Relaxed structures from a DFT study of interstitial H in amorphous In-Ga-Zn oxide (In:Ga:Zn = 5:1:3)

They can include metastable forms and reference structures, such as a clean host or a free molecule. Learned potentials proposed many of the starting structures, and made any amorphous part.

A periodic cell (Ga8HIn40O96Zn24, charge +1), relaxed in r2SCAN:
169
Lattice="12.8931 0 0 0 12.8931 0 0 0 12.8931" pbc="T T T"
O 3.986 3.964 0.117
In 5.73 10.185 0.106
In 6.315 6.825 0.206
In 0.957 10.605 0.195
O 11.506 1.485 0.416
O 1.535 2.647 0.508
Zn 0.257 4.158 0.637
O 4.796 11.952 0.633
O 8.814 12.594 0.62
O 4.209 6.825 0.787
O 1.967 12.34 0.86
Zn 2.901 5.309 1.048
O 6.038 1.91 1.116
O 8.206 7.251 1.054
O 0.034 9.114 1.127
O 6.954 4.833 1.218
Zn 7.967 1.39 1.335
O 9.355 2.817 1.322
In 9.14 5.012 1.314
In 3.429 2.265 1.366
O 1.071 5.749 1.402
O 7.268 10.12 1.484
Zn 0.894 7.579 1.815
O 4.591 9.524 1.807
O 10.563 6.401 2.012
O 9.955 9.384 2.004
In 8.865 11.27 2.235
In 3.692 11.817 2.329
O 12.23 3.784 2.423
Ga 4.204 7.81 2.421
In 11.139 1.886 2.462
Zn 11.783 9.443 2.662
O 2.746 3.779 2.761
O 3.821 0.954 2.911
O 2.453 7.834 2.937
In 9.085 7.591 3.08
O 7.399 0.831 3.193
O 0.178 1.213 3.245
Zn 5.634 1.555 3.187
O 5.331 6.535 3.163
O 10.062 12.851 3.222
In 6.636 4.957 3.274
In 12.053 5.759 3.302
In 6.246 9.793 3.331
O 8.658 5.294 3.463
O 12.555 7.815 3.572
In 0.954 3.176 3.671
O 2.341 11.206 3.828
O 5.245 11.574 3.917
O 5.492 3.381 3.959
Zn 3.765 4.359 4.222
Zn 2.727 9.371 4.233
O 12.089 10.724 4.176
O 8.095 10.83 4.162
Ga 8.727 1.338 4.316
O 10.246 2.396 4.308
O 7.34 8.17 4.265
O 4.596 8.754 4.304
In 0.59 12.424 4.41
O 0.932 5.292 4.519
Zn 2.043 6.832 4.603
O 10.084 8.115 4.941
Ga 5.383 7.171 4.996
In 9.4 4.174 5.088
In 10.388 11.892 5.086
Zn 6.842 12.182 5.133
O 11.226 5.136 5.175
O 3.75 6.081 5.294
O 7.854 2.801 5.44
O 6.542 5.581 5.426
In 3.768 12.086 5.379
In 12.238 8.772 5.46
O 1.616 8.489 5.565
O 2.042 0.245 5.778
O 8.596 0.154 5.761
O 0.777 2.957 5.804
In 8.413 9.333 5.767
O 5.31 0.451 5.994
O 3.694 3.504 6.066
In 5.936 3.564 6.099
O 12.035 12.874 6.057
Zn 10.271 6.67 6.216
Zn 2.45 2.04 6.408
In 0.172 5.176 6.527
O 9.998 10.484 6.496
In 12.1 2.018 6.731
O 5.662 7.905 6.732
O 6.847 10.743 6.71
O 3.79 10.464 6.763
Ga 3.543 5.194 6.945
O 9.078 5.295 6.939
O 12.045 7.066 6.945
Zn 8.284 1.631 7.054
O 12.79 9.888 7.108
In 7.225 6.436 7.242
Ga 5.401 9.664 7.183
In 1.951 9.531 7.328
O 10.153 2.237 7.426
O 1.963 5.724 7.639
O 8.461 8.181 7.561
Zn 12.552 11.741 7.64
Ga 5.029 1.003 7.728
O 6.357 2.325 7.742
O 5.237 5.026 7.68
O 12.171 4.033 8.048
O 3.292 1.451 8.119
Zn 7.45 11.954 8.191
Zn 9.968 10.438 8.371
In 10.025 4.087 8.532
H 11.925 9.376 8.481
O 12.854 1.295 8.585
O 1.371 11.349 8.633
O 8.43 0.693 8.82
Zn 11.483 7.207 8.801
O 5.872 12.871 8.977
O 2.679 8.59 9.064
O 11.22 9.111 9.138
O 5.617 9.621 9.107
O 11.223 11.81 9.102
In 1.901 0.372 9.196
In 10.545 0.872 9.259
O 6.883 6.707 9.28
O 8.059 4.028 9.427
In 7.664 8.716 9.492
O 8.353 10.712 9.476
In 5.508 5.047 9.738
O 10.324 5.865 9.718
In 7.097 2.137 9.777
In 1.983 6.204 9.79
Zn 4.62 8.12 9.786
In 0.091 3.155 9.928
Zn 5.207 11.424 10.008
O 1.99 4.098 10.062
O 4.015 6.393 10.127
O 12.844 6.663 10.074
O 10.81 2.776 10.171
In 2.137 10.178 10.273
O 3.347 11.943 10.354
O 5.238 3.114 10.529
In 8.378 5.8 10.655
Zn 11.56 10.685 10.73
O 1.378 1.518 10.878
O 0.28 9.647 11.15
O 9.885 0.447 11.221
O 8.482 7.878 11.215
In 3.133 2.899 11.268
Ga 11.287 5.631 11.361
In 8.512 11.774 11.387
O 6.524 5.381 11.606
Ga 0.135 7.843 11.556
O 6.444 11.752 11.568
O 7.66 2.182 11.814
O 12.422 4.262 11.753
O 1.843 7.234 11.797
O 5.434 8.46 11.848
O 10.05 10.441 12.01
In 9.859 2.531 12.082
O 9.663 4.818 12.146
O 11.372 7.313 12.203
O 3.932 1.285 12.329
O 2.857 10.001 12.265
O 12.507 12.009 12.264
Zn 3.306 12.303 12.252
Zn 3.447 8.089 12.368
In 6.114 3.535 12.629
Zn 5.787 0.506 12.655
In 0.603 0.924 12.809
In 9.683 8.498 12.873
Zn 10.736 12.556 12.861

A periodic cell (Ga8HIn40O96Zn24, charge +1), relaxed in HSE06:
169
Lattice="12.8931 0 0 0 12.8931 0 0 0 12.8931" pbc="T T T"
O 3.992 3.945 0.12
In 6.346 6.853 0.148
In 5.753 10.182 0.133
In 0.94 10.608 0.195
O 11.512 1.49 0.423
O 1.51 2.636 0.502
Zn 0.263 4.165 0.644
O 4.769 11.916 0.633
O 8.827 12.575 0.634
O 4.259 6.841 0.772
Zn 2.929 5.357 0.946
O 1.94 12.34 0.858
O 8.213 7.27 1.035
O 6.096 1.909 1.078
O 6.952 4.861 1.214
O 0.07 9.122 1.158
Zn 8.005 1.387 1.338
O 9.373 2.836 1.296
In 9.126 5.02 1.311
O 1.119 5.755 1.343
In 3.372 2.287 1.372
O 7.272 10.137 1.504
Zn 0.896 7.561 1.843
O 4.627 9.487 1.815
O 10.547 6.384 2.036
O 9.964 9.387 1.992
In 8.87 11.263 2.252
In 3.692 11.846 2.336
O 12.237 3.802 2.441
Ga 4.218 7.789 2.425
In 11.146 1.905 2.458
Zn 11.79 9.442 2.668
O 2.713 3.732 2.814
O 3.857 0.971 2.861
O 2.47 7.823 2.943
Zn 5.655 1.608 3.141
In 9.097 7.613 3.064
O 7.405 0.849 3.189
O 5.254 6.482 3.219
O 10.066 12.84 3.237
O 0.155 1.223 3.274
In 6.633 4.992 3.271
In 12.014 5.752 3.342
In 6.246 9.785 3.339
O 8.642 5.295 3.463
O 12.553 7.795 3.58
In 0.929 3.18 3.704
O 2.345 11.212 3.81
O 5.227 11.56 3.91
O 5.519 3.408 3.962
Zn 3.775 4.352 4.223
O 7.381 8.181 4.229
Zn 2.742 9.372 4.215
O 12.102 10.73 4.187
O 8.077 10.834 4.16
Ga 8.727 1.335 4.313
O 10.203 2.425 4.254
O 4.611 8.741 4.316
In 0.593 12.428 4.405
O 0.896 5.298 4.544
Zn 2.018 6.837 4.608
O 10.104 8.126 4.938
Ga 5.306 7.139 5.04
In 9.375 4.179 5.082
In 10.408 11.909 5.097
Zn 6.842 12.18 5.135
O 11.207 5.112 5.191
O 3.701 6.065 5.336
O 6.523 5.592 5.448
In 3.777 12.075 5.378
O 7.855 2.808 5.467
In 12.253 8.771 5.459
O 1.617 8.514 5.558
O 2.061 0.243 5.735
In 8.424 9.34 5.747
O 8.607 0.163 5.754
O 0.773 2.951 5.826
O 5.308 0.423 6.007
O 3.712 3.484 6.066
In 5.943 3.572 6.11
O 12.051 12.88 6.065
Zn 10.283 6.667 6.199
Zn 2.461 2.025 6.403
In 0.167 5.165 6.548
O 9.975 10.512 6.491
O 5.644 7.898 6.744
O 3.788 10.456 6.746
O 6.847 10.735 6.699
In 12.13 2.004 6.78
O 9.082 5.304 6.934
O 12.053 7.054 6.941
Ga 3.527 5.151 6.966
Zn 8.301 1.632 7.052
O 12.791 9.884 7.105
In 7.24 6.454 7.228
Ga 5.405 9.666 7.167
In 1.948 9.554 7.315
O 10.182 2.226 7.442
O 8.434 8.206 7.549
Ga 5.034 0.991 7.732
O 6.343 2.322 7.749
O 5.217 5.003 7.693
O 1.951 5.669 7.674
Zn 12.541 11.735 7.653
O 3.292 1.42 8.114
O 12.181 4.025 8.07
Zn 7.439 11.943 8.202
Zn 9.96 10.427 8.37
In 10.048 4.087 8.524
H 11.924 9.379 8.46
O 12.879 1.298 8.613
O 1.368 11.359 8.633
O 8.414 0.709 8.817
Zn 11.507 7.208 8.805
O 2.671 8.637 9.045
O 5.861 12.844 8.97
O 11.228 9.113 9.119
O 5.62 9.616 9.092
O 11.204 11.821 9.102
In 1.909 0.368 9.207
In 10.512 0.867 9.274
O 6.898 6.689 9.257
O 8.099 4.031 9.402
In 7.646 8.708 9.487
O 8.344 10.7 9.482
In 5.501 5.063 9.737
O 10.339 5.858 9.716
Zn 4.57 8.127 9.699
In 7.114 2.176 9.764
In 1.977 6.158 9.814
In 0.091 3.137 9.954
Zn 5.202 11.42 10.025
O 1.986 4.072 10.109
O 4.005 6.4 10.089
O 12.861 6.663 10.082
O 10.818 2.756 10.178
In 2.113 10.186 10.272
O 3.335 11.932 10.359
O 5.245 3.132 10.531
In 8.387 5.789 10.63
Zn 11.547 10.683 10.732
O 1.392 1.498 10.889
O 9.852 0.442 11.225
O 8.47 7.86 11.197
O 0.271 9.645 11.153
In 3.156 2.874 11.271
Ga 11.284 5.636 11.365
In 8.507 11.758 11.398
O 6.534 5.382 11.589
Ga 0.154 7.839 11.555
O 6.448 11.747 11.591
O 7.691 2.253 11.776
O 12.41 4.265 11.752
O 1.872 7.25 11.772
O 5.454 8.488 11.851
O 10.025 10.415 11.989
In 9.855 2.553 12.072
O 9.659 4.841 12.147
O 11.384 7.32 12.202
O 2.822 10.012 12.257
O 12.49 12.004 12.272
Zn 3.287 12.292 12.259
O 3.919 1.278 12.353
Zn 3.47 8.123 12.369
In 6.133 3.545 12.628
Zn 5.755 0.488 12.685
In 0.595 0.915 12.804
In 9.681 8.491 12.85
Zn 10.727 12.581 12.86

A periodic cell (Ga8HIn40O96Zn24, charge +1), relaxed in r2SCAN:
169
Lattice="12.8931 0 0 0 12.8931 0 0 0 12.8931" pbc="T T T"
O 3.871 4.038 0.046
In 9.726 8.445 0.041
In 5.698 10.248 0.135
In 6.416 6.846 0.303
O 11.456 1.387 0.403
Zn 2.747 5.585 0.511
O 1.441 2.551 0.585
O 4.746 12.008 0.632
O 8.785 12.585 0.585
Zn 0.258 4.093 0.723
O 4.298 6.881 0.73
O 1.971 12.278 0.775
O 0.173 9.058 0.908
O 5.976 1.958 1.092
O 6.983 4.82 1.24
O 8.251 7.259 1.17
Zn 7.93 1.386 1.287
In 3.375 2.34 1.35
O 9.356 2.777 1.371
In 9.165 4.951 1.402
O 1.048 5.705 1.449
O 7.231 10.159 1.543
Zn 0.975 7.563 1.791
O 4.557 9.584 1.84
O 9.963 9.406 1.99
O 10.562 6.371 2.067
In 8.85 11.3 2.214
Zn 11.84 9.502 2.336
In 3.644 11.832 2.319
Ga 4.226 7.819 2.369
In 11.08 1.84 2.463
O 12.168 3.76 2.48
O 3.792 0.963 2.873
O 2.695 3.656 2.87
O 2.495 7.84 2.943
Zn 5.591 1.581 3.13
O 5.405 6.597 3.144
In 9.132 7.605 3.136
O 9.999 0.015 3.216
O 7.378 0.93 3.16
O 0.112 1.178 3.21
In 6.643 4.966 3.299
In 12.089 5.753 3.308
O 12.529 7.852 3.335
In 6.229 9.839 3.361
O 8.662 5.308 3.533
In 0.912 3.095 3.664
O 2.301 11.199 3.825
O 5.479 3.401 3.967
O 11.995 10.778 3.961
O 5.241 11.626 3.961
Zn 3.74 4.355 4.222
O 8.196 10.863 4.204
Ga 8.668 1.448 4.322
O 7.372 8.199 4.276
O 4.635 8.763 4.315
Zn 2.803 9.383 4.271
In 0.532 12.412 4.348
O 10.276 2.422 4.391
O 0.922 5.31 4.545
Zn 2.075 6.816 4.566
Ga 5.429 7.2 5.001
O 10.152 8.254 4.997
In 12.23 8.947 5.059
In 10.2 11.887 5.059
In 9.457 4.235 5.167
Zn 6.759 12.196 5.226
O 11.232 5.342 5.276
O 3.775 6.108 5.282
O 7.865 2.879 5.441
O 1.465 8.499 5.447
In 3.696 12.116 5.392
O 6.533 5.602 5.467
O 8.475 0.225 5.729
O 1.964 0.295 5.724
O 0.701 2.946 5.799
In 8.312 9.337 5.81
O 11.935 12.789 5.957
O 3.7 3.527 6.096
In 5.937 3.589 6.098
O 5.235 0.35 6.191
Zn 2.411 2.069 6.414
Zn 10.202 6.837 6.396
In 0.187 5.08 6.535
O 3.642 10.329 6.545
In 12.011 1.943 6.645
O 5.745 7.954 6.743
O 6.759 10.679 6.717
O 9.575 10.788 6.751
Ga 3.557 5.224 6.931
O 12.502 9.8 6.942
O 9.093 5.276 7.025
Zn 8.223 1.641 7.09
H 12.492 7.886 7.246
In 1.768 9.53 7.216
Ga 5.253 9.677 7.234
In 7.195 6.42 7.317
O 12.051 7.015 7.267
O 10.122 2.201 7.444
O 8.698 7.991 7.43
O 1.954 5.708 7.601
O 6.365 2.369 7.719
Zn 12.64 11.958 7.651
O 5.219 5.12 7.759
Ga 4.991 1.08 7.856
Zn 10.834 10.076 7.972
Zn 8.078 11.65 7.96
O 3.211 1.514 8.126
O 12.192 3.973 8.081
O 12.806 1.056 8.42
O 1.426 11.288 8.438
In 10.04 4.023 8.584
O 8.43 0.54 8.758
O 2.176 8.407 8.88
O 4.978 9.815 9.098
O 11.283 11.671 9.099
In 1.878 0.339 9.187
In 10.548 0.753 9.246
Zn 11.501 7.224 9.174
O 5.698 0.413 9.389
O 6.946 6.879 9.351
O 8.077 3.957 9.471
In 8.603 8.602 9.503
O 10.703 8.916 9.467
O 8.016 10.572 9.589
In 2.047 6.364 9.707
In 7.048 2.065 9.813
In 5.39 5.179 9.825
O 10.347 5.758 9.833
Zn 5.36 11.533 9.932
In 0.102 3.264 9.986
Zn 5.478 8.16 9.967
O 2.022 4.235 10.077
In 2.394 10.06 10.068
O 10.867 2.676 10.176
O 4.085 6.742 10.238
O 0.02 6.59 10.261
O 3.239 11.991 10.316
O 5.217 3.227 10.53
In 8.373 5.649 10.739
Zn 11.552 10.496 10.707
O 1.306 1.603 10.801
O 0.396 9.539 11.029
O 9.836 0.382 11.184
In 3.145 2.914 11.174
O 8.599 7.673 11.348
In 8.461 11.701 11.337
Ga 11.29 5.588 11.508
O 6.485 5.428 11.64
O 6.407 11.802 11.625
Ga 0.241 7.8 11.739
O 7.653 2.215 11.846
O 12.399 4.191 11.847
O 5.706 8.49 11.922
O 1.931 7.062 12.012
O 10.038 10.405 12.041
In 9.87 2.458 12.092
Zn 3.654 7.991 12.096
O 3.038 9.884 12.075
O 9.674 4.739 12.238
O 12.527 11.946 12.173
Zn 3.33 12.37 12.183
O 3.895 1.349 12.308
O 11.433 7.27 12.315
Zn 5.759 0.547 12.63
In 6.058 3.577 12.634
In 0.559 0.873 12.754
In 1.106 10.562 12.839
Zn 10.724 12.446 12.779

A periodic cell (Ga8HIn40O96Zn24, charge +1), relaxed in HSE06:
169
Lattice="12.8931 0 0 0 12.8931 0 0 0 12.8931" pbc="T T T"
In 9.708 8.442 0.018
O 3.891 4.012 0.054
In 5.742 10.243 0.16
In 6.424 6.845 0.257
O 11.458 1.414 0.399
Zn 2.781 5.592 0.464
O 1.416 2.555 0.567
O 4.719 11.961 0.622
O 8.799 12.568 0.591
Zn 0.249 4.107 0.739
O 4.325 6.879 0.726
O 1.941 12.287 0.775
O 0.186 9.037 0.921
O 6.034 1.939 1.044
O 8.237 7.276 1.147
O 6.973 4.834 1.24
Zn 7.964 1.376 1.283
In 3.32 2.357 1.344
O 9.368 2.792 1.343
In 9.146 4.949 1.401
O 1.099 5.701 1.401
O 7.245 10.181 1.567
Zn 0.975 7.534 1.817
O 4.605 9.538 1.836
O 9.968 9.396 1.971
O 10.539 6.354 2.09
In 8.87 11.295 2.223
Zn 11.84 9.472 2.343
In 3.649 11.87 2.322
Ga 4.238 7.798 2.373
In 11.076 1.851 2.457
O 12.167 3.783 2.503
O 3.826 0.989 2.812
O 2.667 3.619 2.914
O 2.509 7.833 2.947
Zn 5.611 1.634 3.079
In 9.128 7.621 3.113
O 7.385 0.95 3.154
O 0.091 1.199 3.237
O 5.359 6.57 3.191
O 10.033 12.886 3.195
In 6.638 4.992 3.3
In 12.037 5.75 3.362
O 12.531 7.828 3.357
In 6.228 9.832 3.365
O 8.645 5.303 3.533
In 0.88 3.111 3.697
O 2.314 11.211 3.8
O 5.497 3.423 3.973
O 12.03 10.774 3.959
O 5.227 11.617 3.951
Zn 3.744 4.341 4.229
O 7.409 8.223 4.242
Zn 2.81 9.388 4.243
O 8.204 10.881 4.199
Ga 8.636 1.483 4.329
O 10.216 2.455 4.327
O 4.644 8.763 4.328
In 0.54 12.421 4.334
O 0.887 5.322 4.574
Zn 2.05 6.825 4.575
Ga 5.364 7.18 5.034
O 10.173 8.248 4.985
In 12.242 8.963 5.057
In 10.207 11.928 5.052
In 9.436 4.245 5.169
Zn 6.766 12.183 5.223
O 11.219 5.313 5.304
O 3.737 6.098 5.309
O 1.475 8.53 5.442
In 3.707 12.085 5.404
O 7.859 2.894 5.47
O 6.518 5.61 5.483
O 8.483 0.243 5.715
O 1.993 0.292 5.676
O 0.702 2.945 5.823
In 8.341 9.346 5.778
O 11.953 12.793 5.948
O 3.713 3.519 6.103
In 5.939 3.605 6.114
O 5.237 0.299 6.218
Zn 2.433 2.05 6.403
Zn 10.204 6.84 6.395
In 0.186 5.074 6.565
O 3.652 10.322 6.56
In 12.055 1.925 6.696
O 5.733 7.944 6.744
O 6.785 10.66 6.696
O 9.598 10.795 6.715
Ga 3.546 5.204 6.949
O 9.092 5.283 7.027
O 12.513 9.758 6.955
Zn 8.242 1.651 7.09
H 12.469 7.89 7.234
In 1.786 9.518 7.223
Ga 5.277 9.677 7.227
In 7.202 6.439 7.304
O 12.048 7.011 7.271
O 10.159 2.208 7.438
O 8.685 8.01 7.414
O 1.952 5.686 7.634
O 6.355 2.362 7.716
Zn 12.633 11.943 7.658
O 5.209 5.103 7.764
Ga 5.002 1.062 7.864
Zn 10.835 10.068 7.955
Zn 8.104 11.64 7.95
O 3.216 1.48 8.118
O 12.217 3.965 8.115
O 12.817 1.008 8.428
O 1.424 11.283 8.43
In 10.062 4.019 8.58
O 8.444 0.55 8.741
O 2.181 8.427 8.902
O 5.053 9.815 9.081
O 11.262 11.668 9.09
In 1.881 0.336 9.188
Zn 11.514 7.219 9.181
In 10.543 0.748 9.258
O 6.951 6.865 9.333
O 5.709 0.418 9.403
O 8.106 3.948 9.448
O 10.685 8.902 9.444
In 8.597 8.606 9.489
O 8.059 10.578 9.586
In 2.056 6.374 9.73
In 7.057 2.071 9.8
In 5.395 5.172 9.817
O 10.357 5.745 9.834
Zn 5.348 11.532 9.942
In 0.11 3.295 10.033
Zn 5.454 8.148 9.957
O 2.026 4.244 10.134
In 2.299 10.076 10.093
O 10.884 2.661 10.178
O 4.094 6.718 10.214
O 0.033 6.604 10.274
O 3.216 11.975 10.31
O 5.221 3.23 10.533
In 8.376 5.641 10.709
Zn 11.503 10.478 10.695
O 1.304 1.607 10.79
O 0.351 9.55 11.051
O 9.817 0.381 11.18
In 3.163 2.903 11.178
O 8.596 7.663 11.319
In 8.461 11.698 11.338
Ga 11.267 5.603 11.521
O 6.499 5.417 11.624
O 6.415 11.785 11.64
O 7.688 2.264 11.802
Ga 0.242 7.804 11.752
O 12.371 4.209 11.861
O 5.688 8.505 11.923
O 1.951 7.097 11.984
O 10.005 10.383 12.028
In 9.871 2.48 12.077
Zn 3.647 8.055 12.147
O 2.962 9.914 12.081
O 9.656 4.763 12.238
O 12.507 11.959 12.196
Zn 3.3 12.339 12.186
O 3.865 1.332 12.317
O 11.426 7.281 12.318
Zn 5.715 0.521 12.638
In 6.083 3.572 12.625
In 0.548 0.88 12.739
Zn 10.713 12.48 12.782
In 1.056 10.575 12.871

A periodic cell (Ga8HIn40O96Zn24, charge +1), relaxed in r2SCAN:
169
Lattice="12.8931 0 0 0 12.8931 0 0 0 12.8931" pbc="T T T"
O 3.851 4.048 0.035
In 1.04 10.544 0.008
In 9.793 8.432 0.09
In 5.696 10.258 0.158
O 11.451 1.384 0.387
In 6.377 6.841 0.36
Zn 2.714 5.585 0.524
O 1.427 2.572 0.567
O 8.783 12.558 0.578
Zn 0.23 4.104 0.677
O 4.247 6.892 0.74
O 4.734 12.018 0.65
O 1.948 12.274 0.798
O 5.934 1.966 1.074
Zn 7.915 1.388 1.209
O 6.966 4.815 1.243
O 8.243 7.266 1.16
O 0.119 9.199 1.166
In 3.359 2.338 1.331
O 9.342 2.789 1.323
In 9.15 4.968 1.366
O 0.994 5.73 1.446
O 7.223 10.154 1.569
Zn 0.911 7.592 1.77
O 4.528 9.619 1.852
O 10.546 6.404 2.022
O 9.971 9.393 2.067
In 8.85 11.29 2.233
In 3.618 11.825 2.335
In 11.049 1.821 2.438
O 12.143 3.744 2.426
Ga 4.196 7.853 2.371
Zn 11.805 9.449 2.647
O 2.685 3.683 2.835
O 3.76 0.967 2.871
O 2.456 7.849 2.925
O 7.376 0.922 3.088
Zn 5.575 1.556 3.093
O 5.466 6.67 3.081
O 0.123 1.23 3.178
In 12.061 5.716 3.241
In 9.092 7.586 3.153
O 10.09 12.811 3.16
In 6.614 4.97 3.296
In 6.206 9.856 3.381
O 8.64 5.322 3.5
O 12.525 7.794 3.473
In 0.895 3.152 3.649
O 2.282 11.221 3.877
O 5.49 3.375 3.963
O 5.224 11.645 3.978
O 12.042 10.866 4.146
Zn 3.744 4.281 4.217
O 8.157 10.883 4.228
Ga 8.545 1.524 4.309
O 10.171 2.412 4.297
O 7.336 8.219 4.315
O 4.587 8.768 4.305
Zn 2.725 9.369 4.279
In 0.595 12.562 4.385
O 0.901 5.304 4.52
Zn 2.13 6.746 4.502
Ga 5.456 7.232 4.97
O 10.103 8.168 5.032
In 9.428 4.238 5.131
H 12.279 10.554 5.065
In 10.154 12.025 5.102
O 11.217 5.252 5.194
O 3.822 6.069 5.223
Zn 6.739 12.165 5.271
O 7.825 2.912 5.443
O 6.53 5.617 5.449
In 12.284 8.285 5.45
In 3.702 12.098 5.43
O 1.556 8.37 5.531
O 8.419 0.281 5.704
O 1.993 0.308 5.809
O 0.727 2.959 5.792
In 8.344 9.353 5.814
O 11.93 0.022 5.955
O 3.713 3.525 6.104
In 5.926 3.613 6.115
O 5.236 0.335 6.231
Zn 2.411 2.1 6.47
In 0.159 5.11 6.523
Zn 10.102 6.763 6.476
O 12.543 10.035 6.643
O 3.633 10.336 6.595
In 12.032 2.036 6.719
O 5.696 7.946 6.746
O 6.761 10.665 6.75
O 9.579 10.835 6.747
Ga 3.569 5.248 6.897
O 9.017 5.227 7.021
Zn 8.205 1.661 7.104
O 12.011 6.977 7.079
In 1.737 9.552 7.223
In 7.144 6.44 7.326
Ga 5.246 9.668 7.266
O 10.1 2.22 7.437
O 8.665 7.994 7.451
O 1.966 5.704 7.57
Zn 12.674 12.064 7.629
O 6.363 2.383 7.734
O 5.218 5.132 7.758
Ga 4.996 1.089 7.882
Zn 10.948 10.123 7.865
Zn 8.071 11.633 7.998
O 12.184 3.956 8.061
O 3.223 1.538 8.173
O 12.847 1.106 8.452
O 1.39 11.289 8.477
In 10.019 4.036 8.593
O 8.416 0.541 8.749
O 2.13 8.427 8.896
Zn 11.626 7.242 8.952
O 5 9.81 9.128
O 11.307 11.696 9.06
In 1.901 0.334 9.219
In 10.52 0.749 9.247
O 10.821 8.939 9.344
O 5.697 0.423 9.419
O 6.943 6.862 9.372
O 8.079 3.956 9.513
In 8.731 8.621 9.503
O 8.065 10.562 9.618
In 2.08 6.349 9.657
In 7.049 2.069 9.832
In 5.398 5.197 9.836
O 10.348 5.821 9.761
In 0.11 3.241 9.968
O 2.028 4.224 10.041
Zn 5.53 8.173 10.007
Zn 5.341 11.538 9.95
In 2.364 10.058 10.104
O 10.86 2.672 10.162
O 0.032 6.567 10.153
O 4.092 6.764 10.231
O 3.25 11.971 10.333
O 5.222 3.241 10.536
In 8.37 5.694 10.734
Zn 11.555 10.507 10.672
O 1.313 1.603 10.814
O 0.374 9.529 11.076
O 9.821 0.375 11.181
In 3.143 2.918 11.162
O 8.68 7.705 11.341
Ga 11.282 5.613 11.427
In 8.46 11.678 11.379
Ga 0.252 7.749 11.609
O 6.398 11.793 11.636
O 6.486 5.454 11.662
O 12.399 4.221 11.792
O 7.647 2.204 11.868
O 1.918 7.041 11.982
O 5.694 8.489 11.962
O 10.068 10.383 12.04
In 9.872 2.469 12.074
Zn 3.635 7.992 12.09
O 2.986 9.879 12.113
O 12.535 11.957 12.139
O 9.683 4.765 12.2
Zn 3.301 12.338 12.21
O 3.863 1.335 12.292
O 11.488 7.266 12.293
Zn 5.721 0.548 12.612
In 6.045 3.592 12.629
In 0.561 0.873 12.757
Zn 10.733 12.437 12.769
